Relaxed structures from a DFT study of SiMe3Cl adsorbed on α-cristobalite SiO2(101) with 2.4 OSiMe3 and 2.4 OH per nm²

They can include metastable forms and reference structures, such as a clean host or a free molecule. Learned potentials proposed many of the starting structures, and made any amorphous part.

A slab (C15ClH57O64Si37), relaxed in r2SCAN+rVV10 with the first 40 atoms held:
174
Lattice="12.8567 0 0 -2.0524 12.6918 0 0 0 33" pbc="T T F"
H 7.08 2.814 5
H 3.353 5.987 5
H -0.375 9.16 5
H 8.755 12.333 5
H 1.73 0.184 5.474
H 10.859 3.357 5.474
H 7.132 6.53 5.474
H 3.405 9.703 5.474
O 5.86 1.102 6.332
O 2.133 4.275 6.332
O 11.262 7.448 6.332
O 7.535 10.621 6.332
Si 6.589 2.542 6.355
Si 2.862 5.715 6.355
Si -0.866 8.888 6.355
Si 8.264 12.061 6.355
Si 2.254 0.294 6.843
O 9.267 0.518 6.773
Si 11.383 3.467 6.843
O 5.539 3.691 6.773
Si 7.656 6.64 6.843
O 1.812 6.864 6.773
Si 3.929 9.813 6.843
O 10.941 10.037 6.773
O 0 2.816 6.898
O 9.129 5.989 6.898
O 5.402 9.162 6.898
O 1.675 12.335 6.898
Si 5.232 0.017 7.345
O 2.383 1.84 7.29
Si 1.505 3.19 7.345
O 11.512 5.013 7.29
Si 10.634 6.363 7.345
O 7.785 8.186 7.29
Si 6.907 9.536 7.345
O 4.058 11.358 7.29
O 7.806 2.577 7.414
O 4.078 5.75 7.414
O 0.351 8.923 7.414
O 9.48 12.096 7.414
Si 9.105 1.724 7.831
Si 5.377 4.893 7.844
Si 1.648 8.067 7.843
O 10.412 2.672 7.865
O 6.681 5.846 7.865
O 2.956 9.015 7.866
Si 10.778 11.234 7.855
O -0.774 12.188 7.865
O 5.266 0.629 8.84
O 1.557 3.799 8.846
O 10.684 7.004 8.829
O 6.902 10.152 8.849
O 8.888 1.128 9.306
O 5.186 4.294 9.329
O 1.431 7.481 9.33
O 10.585 10.637 9.344
O 9.653 5.04 10.187
Si 4.872 0.154 10.33
O 0.569 1.837 10.27
Si 1.176 3.331 10.346
Si 10.285 6.525 10.318
O 5.902 8.205 10.281
O 2.184 11.36 10.254
Si 6.524 9.695 10.355
O 11.139 0.6 10.603
Si 9.635 1.159 10.732
O 7.404 3.779 10.7
O 3.643 6.928 10.659
O -0.089 10.097 10.747
Si 5.885 4.309 10.785
Si 2.139 7.493 10.78
Si -1.605 10.649 10.821
O 3.755 1.146 10.944
O 9.175 7.517 10.941
O 0.054 4.317 10.96
O 5.43 10.678 11.035
Si 8.902 4.064 11.238
O 6.174 0.225 11.277
Si 12.589 0.872 11.268
O 9.697 2.661 11.337
O 2.466 3.393 11.316
O 11.578 6.545 11.279
Si 5.107 7.207 11.281
O 7.832 9.746 11.29
Si 1.402 10.394 11.3
O 5.91 5.809 11.401
O 2.194 8.988 11.407
O -1.55 12.154 11.419
O 8.796 0.202 11.707
O 5.054 3.327 11.751
O 1.306 6.531 11.764
O 10.39 9.706 11.806
Si 3.685 2.476 11.861
Si -0.054 5.662 11.856
Si 9.028 8.835 11.877
Si 5.364 12.07 11.866
O 8.94 4.704 12.728
O 12.479 1.504 12.757
O 5.037 7.808 12.786
O 1.404 11.039 12.791
H 12.121 2.392 12.854
H 8.443 5.513 12.885
H 4.617 8.665 12.913
H 1.039 11.924 12.898
O 3.458 2.023 13.388
H 7.896 2.263 13.397
O -0.284 5.25 13.39
O 8.705 8.372 13.373
O 5.182 11.834 13.447
H -0.111 8.286 13.559
H 3.364 5.131 13.731
H 11.028 7.951 13.774
H 6.227 1.979 13.894
H 10.112 0.45 14.073
H 6.679 6.16 14.147
C 7.268 1.905 14.215
H 4.944 4.492 14.201
H 6.347 9.926 14.198
C -0.856 7.897 14.26
H 0.805 3.406 14.506
C 3.9 4.586 14.513
Si 7.727 0.161 14.686
Si 3.21 2.881 14.803
Si -0.413 6.17 14.783
Si 7.973 8.147 14.846
C 9.571 0.062 14.938
H 1.055 1.749 15.043
H 8.163 5.636 14.983
C 7.373 6.387 14.961
H 7.418 2.595 15.051
H 1.997 6.654 15.063
H -0.878 8.561 15.124
H 1.696 9.036 15.078
C 6.512 9.281 15.06
H -0.72 10.953 15.086
H 7.87 11.739 15.125
C 1.393 2.779 15.176
H 5.597 8.707 15.22
H 10.222 5.216 15.282
H 2.797 10.386 15.299
H 0.371 12.32 15.287
H 3.878 5.197 15.417
C 1.205 6.244 15.691
H 9.853 0.673 15.801
C 11.17 5.296 15.815
C 2.185 9.654 15.832
C -0.206 11.566 15.83
H 6.804 6.279 15.89
H 6.661 9.924 15.93
H 11.515 4.28 16.024
H 3.674 12.399 16.024
H 5.219 2.096 16.053
H 1.529 5.273 16.061
H 9.625 9.53 16.061
C 4.14 2.079 16.199
H 1.176 3.074 16.205
H 10.047 7.827 16.201
C 9.212 8.524 16.178
C 4.746 12.316 16.203
H 3.827 1.046 16.352
H 2.843 9.02 16.43
H -0.957 12.083 16.431
H 1.083 6.91 16.549
H 4.96 11.283 16.478
H 10.996 5.793 16.772
Si 0.925 10.527 16.881
H 7.042 0.263 17.055
H 3.919 2.621 17.123
H 8.72 8.485 17.154
Cl -0.276 9.088 17.818
H 2.394 12.233 17.936
C 1.694 11.474 18.286
H 2.241 10.79 18.939
H 0.925 11.966 18.886

A slab (C15ClH57O64Si37), relaxed in r2SCAN+rVV10 with the first 40 atoms held:
174
Lattice="12.8567 0 0 -2.0524 12.6918 0 0 0 33" pbc="T T F"
H 7.08 2.814 5
H 3.353 5.987 5
H -0.375 9.16 5
H 8.755 12.333 5
H 1.73 0.184 5.474
H 10.859 3.357 5.474
H 7.132 6.53 5.474
H 3.405 9.703 5.474
O 5.86 1.102 6.332
O 2.133 4.275 6.332
O 11.262 7.448 6.332
O 7.535 10.621 6.332
Si 6.589 2.542 6.355
Si 2.862 5.715 6.355
Si -0.866 8.888 6.355
Si 8.264 12.061 6.355
Si 2.254 0.294 6.843
O 9.267 0.518 6.773
Si 11.383 3.467 6.843
O 5.539 3.691 6.773
Si 7.656 6.64 6.843
O 1.812 6.864 6.773
Si 3.929 9.813 6.843
O 10.941 10.037 6.773
O 0 2.816 6.898
O 9.129 5.989 6.898
O 5.402 9.162 6.898
O 1.675 12.335 6.898
Si 5.232 0.017 7.345
O 2.383 1.84 7.29
Si 1.505 3.19 7.345
O 11.512 5.013 7.29
Si 10.634 6.363 7.345
O 7.785 8.186 7.29
Si 6.907 9.536 7.345
O 4.058 11.358 7.29
O 7.806 2.577 7.414
O 4.078 5.75 7.414
O 0.351 8.923 7.414
O 9.48 12.096 7.414
Si 9.103 1.72 7.84
Si 5.376 4.892 7.845
Si 1.649 8.071 7.833
O 10.41 2.67 7.867
O 6.683 5.842 7.865
O 2.958 9.015 7.865
Si 10.777 11.235 7.855
O -0.774 12.19 7.865
O 5.286 0.638 8.833
O 10.681 6.98 8.839
O 6.97 10.152 8.84
O 1.494 3.787 8.864
O 8.884 1.123 9.319
O 5.166 4.3 9.33
O 1.419 7.489 9.313
O 10.583 10.645 9.347
O 5.907 8.194 10.209
O 2.094 11.401 10.195
Si 4.825 0.173 10.305
O 0.463 1.885 10.336
O 9.637 5.039 10.251
Si 10.262 6.53 10.331
Si 6.519 9.686 10.317
Si 1.114 3.363 10.383
O 3.642 6.952 10.628
O 11.071 0.571 10.706
O 7.371 3.779 10.694
Si 2.146 7.533 10.748
Si 9.565 1.139 10.78
Si 5.858 4.326 10.789
O -0.122 10.093 10.795
Si -1.63 10.668 10.833
O 3.722 1.207 10.865
O 9.144 7.544 10.906
O 5.377 10.688 10.865
O 0.028 4.36 11.065
Si 5.109 7.234 11.242
O 6.084 0.192 11.309
Si 12.533 0.876 11.33
O 2.422 3.414 11.33
Si 8.854 4.054 11.274
O 11.541 6.584 11.312
O 7.758 9.73 11.348
Si 1.385 10.427 11.284
O 9.631 2.641 11.386
O 5.894 5.83 11.393
O 2.206 9.034 11.357
O -1.566 12.175 11.423
O 8.687 0.19 11.737
O 1.303 6.586 11.728
Si 3.654 2.497 11.837
O 5.013 3.367 11.768
O 10.333 9.742 11.807
Si 5.282 11.995 11.817
Si -0.064 5.748 11.9
Si 8.997 8.835 11.878
O 5.041 7.881 12.725
O 12.448 1.469 12.84
O 8.844 4.672 12.773
H 4.677 8.765 12.837
O 1.448 11.081 12.766
H 8.488 5.557 12.896
H 1.126 11.98 12.891
H 12.06 2.342 12.957
H 0.058 8.612 13.177
O 3.445 1.968 13.339
O 5.081 11.531 13.34
O 8.731 8.315 13.366
O -0.231 5.529 13.492
H 7.966 1.913 13.814
H 11.344 8.311 13.902
H 2.577 6.884 13.999
H 6.263 1.571 14.115
C -0.441 8.314 14.1
H 7.703 11.13 14.243
H 4.264 4.837 14.263
H 1.224 3.827 14.413
H 10.07 0.144 14.486
C 7.273 1.438 14.513
Si 0.181 6.659 14.67
Si 5.598 12.315 14.728
H 10.34 2.265 14.823
H 5.53 3.734 14.801
H -0.234 9.092 14.839
H 6.282 9.456 14.786
Si 3.337 2.609 14.872
C 2.023 6.736 14.927
C 7.435 11.991 14.859
H 0.932 2.195 15.003
C 4.504 4.057 14.99
H 9.535 5.925 14.976
H 5.952 7.75 15.033
Si 8.386 8.138 14.978
C 1.56 3.079 15.133
H 7.785 5.729 15.066
H 11.576 3.47 15.217
C 6.612 8.568 15.323
H 2.404 5.836 15.411
C 8.623 6.341 15.408
H 7.344 1.974 15.462
H 9.761 10.153 15.454
C 10.677 2.97 15.586
H 2.251 7.581 15.583
H 9.897 3.724 15.698
H 3.235 0.354 15.879
H 3.556 11.55 15.863
H 7.745 11.788 15.885
H 4.86 1.031 16.036
H 4.473 4.51 15.984
C 9.554 9.21 15.963
H 12.03 0.111 16.122
C 3.798 1.271 16.075
H 1.395 3.475 16.139
H 10.508 8.71 16.138
C 4.616 11.573 16.122
C -0.583 6.14 16.285
H 11.187 6.066 16.259
H 4.928 10.549 16.332
H 6.484 8.751 16.393
H 8.681 6.224 16.495
H -0.189 5.175 16.603
H 9.118 9.446 16.937
C 12.194 0.679 17.039
H 0.365 1.051 17.025
H 4.733 12.155 17.038
H 3.57 1.585 17.097
H -0.314 6.871 17.053
Si 11.003 2.101 17.196
Cl 9.166 1.32 17.835
H 10.045 12.689 17.887
H -0.3 3.633 18.358
C 11.548 3.259 18.547
H 10.881 4.119 18.631
H 11.557 2.741 19.508

A slab (C15ClH57O64Si37), relaxed in r2SCAN+rVV10 with the first 40 atoms held:
174
Lattice="12.8567 0 0 -2.0524 12.6918 0 0 0 33" pbc="T T F"
H 7.08 2.814 5
H 3.353 5.987 5
H -0.375 9.16 5
H 8.755 12.333 5
H 1.73 0.184 5.474
H 10.859 3.357 5.474
H 7.132 6.53 5.474
H 3.405 9.703 5.474
O 5.86 1.102 6.332
O 2.133 4.275 6.332
O 11.262 7.448 6.332
O 7.535 10.621 6.332
Si 6.589 2.542 6.355
Si 2.862 5.715 6.355
Si -0.866 8.888 6.355
Si 8.264 12.061 6.355
Si 2.254 0.294 6.843
O 9.267 0.518 6.773
Si 11.383 3.467 6.843
O 5.539 3.691 6.773
Si 7.656 6.64 6.843
O 1.812 6.864 6.773
Si 3.929 9.813 6.843
O 10.941 10.037 6.773
O 0 2.816 6.898
O 9.129 5.989 6.898
O 5.402 9.162 6.898
O 1.675 12.335 6.898
Si 5.232 0.017 7.345
O 2.383 1.84 7.29
Si 1.505 3.19 7.345
O 11.512 5.013 7.29
Si 10.634 6.363 7.345
O 7.785 8.186 7.29
Si 6.907 9.536 7.345
O 4.058 11.358 7.29
O 7.806 2.577 7.414
O 4.078 5.75 7.414
O 0.351 8.923 7.414
O 9.48 12.096 7.414
Si 9.103 1.723 7.836
Si 5.376 4.891 7.843
Si 1.648 8.066 7.844
O 10.412 2.669 7.865
O 6.681 5.845 7.866
O 2.956 9.015 7.865
Si 10.778 11.236 7.851
O -0.774 12.191 7.866
O 5.256 0.646 8.832
O 1.534 3.808 8.844
O 10.735 6.997 8.825
O 6.911 10.128 8.864
O 8.873 1.148 9.321
O 5.174 4.28 9.321
O 1.438 7.469 9.327
O 10.581 10.643 9.34
O 9.637 5.046 10.161
Si 4.887 0.186 10.334
O 0.563 1.853 10.286
Si 1.159 3.352 10.348
Si 10.286 6.521 10.295
O 5.872 8.245 10.348
O 2.218 11.386 10.281
Si 6.528 9.721 10.388
O 11.124 0.629 10.577
Si 9.625 1.192 10.745
O 7.393 3.762 10.681
O 3.626 6.903 10.7
O -0.071 10.146 10.721
Si 5.879 4.309 10.772
Si 2.13 7.503 10.784
O 9.16 7.538 10.834
Si -1.593 10.664 10.808
O 3.761 1.17 10.954
O 0.042 4.337 10.98
O 5.473 10.755 11.039
Si 8.88 4.086 11.225
O 6.203 0.293 11.254
Si 12.566 0.882 11.262
O 2.459 3.425 11.301
O 11.534 6.542 11.317
Si 5.093 7.207 11.305
O 7.839 9.738 11.333
Si 1.416 10.416 11.307
O 9.695 2.697 11.352
O 5.922 5.816 11.363
O 2.182 8.999 11.387
O -1.579 12.164 11.42
O 8.809 0.26 11.761
O 5.037 3.36 11.762
O 1.278 6.559 11.772
Si 9.063 8.81 11.83
O 10.419 9.688 11.78
Si 3.669 2.506 11.857
Si -0.071 5.681 11.877
Si 5.368 12.13 11.888
O 8.876 4.771 12.699
O 12.424 1.506 12.752
H 12.01 2.371 12.835
H 8.533 5.669 12.773
O 5.034 7.879 12.774
O 1.396 11.038 12.805
H 1.058 11.931 12.919
O 8.848 8.21 13.305
O 3.409 2.076 13.388
H 7.584 2.3 13.367
O -0.279 5.285 13.422
H 4.565 7.461 13.502
O 5.121 11.929 13.459
H 2.93 5.165 13.673
H 5.907 2.048 13.841
H 0.17 8.238 13.797
H 11.26 8.197 13.756
H 6.063 9.563 13.955
H 4.597 4.713 14.087
H 6.698 6.353 14.148
C 6.937 1.988 14.191
H 7.434 10.626 14.258
H 9.87 0.463 14.405
C 3.561 4.702 14.44
C -0.725 7.951 14.359
H 0.605 3.285 14.533
C 6.89 9.756 14.633
Si 7.415 0.273 14.74
Si 3.056 2.934 14.775
Si -0.593 6.152 14.813
Si 8.052 8.333 14.758
H 9.924 5.349 14.85
H 1 1.624 14.955
H 7.077 2.72 14.991
C 7.191 6.703 15.058
C 1.256 2.667 15.151
C 9.205 0.386 15.269
H 3.506 5.318 15.338
H -0.745 8.577 15.254
H 7.869 5.92 15.401
C 10.767 5.323 15.54
H 6.471 10.02 15.605
H 11.013 4.269 15.705
H 1.686 6.569 15.679
H 6.408 6.824 15.812
Cl 3.722 8.466 15.752
H 3.269 12.188 15.787
H 9.331 1.303 15.854
H 9.814 9.629 15.898
H 7.489 12.243 15.884
C 0.801 6.045 16.041
H 5.099 2.336 16.093
C 9.281 8.7 16.11
C 4.306 12.288 16.113
C 4.02 2.261 16.217
H 1.035 2.872 16.201
H 10.018 7.911 16.248
H 1.077 5.027 16.312
H 3.771 1.215 16.407
H 4.655 11.289 16.382
H 10.46 5.744 16.5
H 6.383 0.225 17.006
H 0.47 6.556 16.952
H 3.742 2.83 17.11
H 8.75 8.834 17.057
H 4.736 5.775 17.528
H 6.45 8.324 17.742
H 2.988 5.855 17.79
Si 3.985 8.12 17.795
C 3.947 6.284 18.086
H 5.703 9.891 18.075
H 1.627 8.616 18.328
C 5.64 8.82 18.278
H 2.624 10.07 18.436
C 2.595 9.001 18.655
H 4.1 6.074 19.148
H 5.807 8.671 19.348
H 2.666 8.872 19.738
